Relaxed point defects in Zr2SeS3 (R-3m)

Each is one defect in a periodic cell, named by the atoms that it adds and removes. Nearby atoms may have rearranged, and its site needn't be the most stable one. Unless it was free, the lattice is the bulk crystal's, which may come from another functional.

One interstitial Ag atom (AgS24Se8Zr16), relaxed in r2SCAN+rVV10 with the lattice free:
49
Lattice="7.4953 4.3274 -6.0093 7.4953 -4.3274 6.0093 0 -8.6548 -6.0093" pbc="T T T"
Se 7.543 -4.322 -7.632
S 9.471 -7.556 -7.486
S 13.054 -7.556 -7.486
S 1.975 -7.537 -7.506
S 5.559 -7.537 -7.506
S 3.767 -4.433 -7.506
S 5.706 -1.036 -7.486
S 7.498 2.068 -7.486
S 11.262 -4.545 -7.45
S 9.21 -0.99 -7.45
Zr 5.666 -5.406 -6.087
Zr 9.355 -5.486 -5.986
Zr 13.17 -5.486 -5.986
Zr 7.441 -2.171 -5.986
Zr 9.348 1.133 -5.986
S 9.307 -3.304 -4.596
Se 3.767 -6.502 -4.531
S 7.486 -6.398 -4.541
S 5.717 -3.334 -4.541
Se 11.262 -6.522 -4.4
Se 7.497 -0.001 -4.4
Zr 7.579 -4.301 -3.032
Zr 14.946 -4.301 -3.032
Zr 11.262 2.078 -3.032
Ag 3.767 -6.502 -1.945
Se 7.486 -8.649 -1.622
Se 3.767 -2.208 -1.622
Se 11.262 -2.175 -1.631
S 9.324 -5.363 -1.476
S 7.532 -2.26 -1.476
S 5.82 -5.317 -1.44
Zr 9.363 -9.733 -0.078
Zr 3.767 -0.04 -0.078
Zr 7.589 -6.498 0.023
Zr 5.681 -3.195 0.023
Zr 9.407 -3.246 -0.008
Zr 13.118 -3.246 -0.008
Zr 11.262 -0.032 -0.008
S 5.723 -7.631 1.414
S 3.767 -4.244 1.414
S 7.543 -10.725 1.468
S 9.313 -7.661 1.468
S 11.262 -4.241 1.451
S 1.998 -1.12 1.468
S 5.536 -1.12 1.468
S 9.473 -1.142 1.451
S 13.052 -1.142 1.451
Se 7.532 -4.329 1.609
Zr 11.262 -2.175 2.971
